Relaxed structures from a DFT study of a single Au adatom at an A step (with a square microfacet) of Ni(111)

They can include metastable forms and reference structures, such as a clean host or a free molecule. Learned potentials proposed many of the starting structures, and made any amorphous part.

A clean slab (Ni80, net moment 64 μB), relaxed in r2SCAN+rVV10 with the first 40 atoms held:
80
Lattice="9.8031 0 0 0 10.1047 0 0 0 23.5" pbc="T T F"
Ni 0 1.189 2
Ni 2.451 1.189 2
Ni 4.902 1.189 2
Ni 7.352 1.189 2
Ni 1.225 9.213 2.42
Ni 3.676 9.213 2.42
Ni 6.127 9.213 2.42
Ni 8.578 9.213 2.42
Ni 0 7.133 2.841
Ni 2.451 7.133 2.841
Ni 4.902 7.133 2.841
Ni 7.352 7.133 2.841
Ni 1.225 5.052 3.261
Ni 3.676 5.052 3.261
Ni 6.127 5.052 3.261
Ni 8.578 5.052 3.261
Ni 0 2.972 3.681
Ni 2.451 2.972 3.681
Ni 4.902 2.972 3.681
Ni 7.352 2.972 3.681
Ni 1.225 0.892 4.101
Ni 3.676 0.892 4.101
Ni 6.127 0.892 4.101
Ni 8.578 0.892 4.101
Ni 0 8.916 4.522
Ni 2.451 8.916 4.522
Ni 4.902 8.916 4.522
Ni 7.352 8.916 4.522
Ni 1.225 6.836 4.942
Ni 3.676 6.836 4.942
Ni 6.127 6.836 4.942
Ni 8.578 6.836 4.942
Ni 0 4.755 5.362
Ni 2.451 4.755 5.362
Ni 4.902 4.755 5.362
Ni 7.352 4.755 5.362
Ni 1.225 2.675 5.783
Ni 3.676 2.675 5.783
Ni 6.127 2.675 5.783
Ni 8.578 2.675 5.783
Ni 0 0.596 6.217
Ni 2.451 0.596 6.217
Ni 4.902 0.596 6.217
Ni 7.352 0.596 6.217
Ni 1.225 8.637 6.616
Ni 3.676 8.637 6.616
Ni 6.127 8.637 6.616
Ni 8.578 8.637 6.616
Ni 0 6.561 7.037
Ni 2.451 6.561 7.037
Ni 4.902 6.561 7.037
Ni 7.352 6.561 7.037
Ni 1.225 4.472 7.445
Ni 3.676 4.472 7.445
Ni 6.127 4.472 7.445
Ni 8.578 4.472 7.445
Ni 0 2.364 7.876
Ni 2.451 2.364 7.876
Ni 4.902 2.364 7.876
Ni 7.352 2.364 7.876
Ni 1.225 0.274 8.36
Ni 3.676 0.274 8.36
Ni 6.127 0.274 8.36
Ni 8.578 0.274 8.36
Ni 0 8.312 8.705
Ni 2.451 8.312 8.705
Ni 4.902 8.312 8.705
Ni 7.352 8.312 8.705
Ni 1.225 6.243 9.12
Ni 3.676 6.243 9.12
Ni 6.127 6.243 9.12
Ni 8.578 6.243 9.12
Ni 0 4.18 9.537
Ni 2.451 4.18 9.537
Ni 4.902 4.18 9.537
Ni 7.352 4.18 9.537
Ni 1.225 2.145 9.892
Ni 3.676 2.145 9.892
Ni 6.127 2.145 9.892
Ni 8.578 2.145 9.892

A clean slab (Ni80, net moment 55.8 μB), relaxed in RPBE with the first 40 atoms held:
80
Lattice="10.0511 0 0 0 10.3604 0 0 0 24.0946" pbc="T T F"
Ni 0 1.219 2.051
Ni 2.513 1.219 2.051
Ni 5.026 1.219 2.051
Ni 7.538 1.219 2.051
Ni 1.256 9.446 2.482
Ni 3.769 9.446 2.482
Ni 6.282 9.446 2.482
Ni 8.795 9.446 2.482
Ni 0 7.313 2.913
Ni 2.513 7.313 2.913
Ni 5.026 7.313 2.913
Ni 7.538 7.313 2.913
Ni 1.256 5.18 3.343
Ni 3.769 5.18 3.343
Ni 6.282 5.18 3.343
Ni 8.795 5.18 3.343
Ni 0 3.047 3.774
Ni 2.513 3.047 3.774
Ni 5.026 3.047 3.774
Ni 7.538 3.047 3.774
Ni 1.256 0.914 4.205
Ni 3.769 0.914 4.205
Ni 6.282 0.914 4.205
Ni 8.795 0.914 4.205
Ni 0 9.142 4.636
Ni 2.513 9.142 4.636
Ni 5.026 9.142 4.636
Ni 7.538 9.142 4.636
Ni 1.256 7.008 5.067
Ni 3.769 7.008 5.067
Ni 6.282 7.008 5.067
Ni 8.795 7.008 5.067
Ni 0 4.875 5.498
Ni 2.513 4.875 5.498
Ni 5.026 4.875 5.498
Ni 7.538 4.875 5.498
Ni 1.256 2.742 5.929
Ni 3.769 2.742 5.929
Ni 6.282 2.742 5.929
Ni 8.795 2.742 5.929
Ni 0 0.606 6.365
Ni 2.513 0.606 6.365
Ni 5.026 0.606 6.365
Ni 7.538 0.606 6.365
Ni 1.256 8.847 6.787
Ni 3.769 8.847 6.787
Ni 6.282 8.847 6.787
Ni 8.795 8.847 6.787
Ni 0 6.716 7.213
Ni 2.513 6.716 7.213
Ni 5.026 6.716 7.213
Ni 7.538 6.716 7.213
Ni 1.256 4.579 7.629
Ni 3.769 4.579 7.629
Ni 6.282 4.579 7.629
Ni 8.795 4.579 7.629
Ni 0 2.417 8.062
Ni 2.513 2.417 8.062
Ni 5.026 2.417 8.062
Ni 7.538 2.417 8.062
Ni 1.256 0.285 8.563
Ni 3.769 0.285 8.563
Ni 6.282 0.285 8.563
Ni 8.795 0.285 8.563
Ni 0 8.528 8.914
Ni 2.513 8.528 8.914
Ni 5.026 8.528 8.914
Ni 7.538 8.528 8.914
Ni 1.256 6.403 9.336
Ni 3.769 6.403 9.336
Ni 6.282 6.403 9.336
Ni 8.795 6.403 9.336
Ni 0 4.295 9.756
Ni 2.513 4.295 9.756
Ni 5.026 4.295 9.756
Ni 7.538 4.295 9.756
Ni 1.256 2.219 10.123
Ni 3.769 2.219 10.123
Ni 6.282 2.219 10.123
Ni 8.795 2.219 10.123
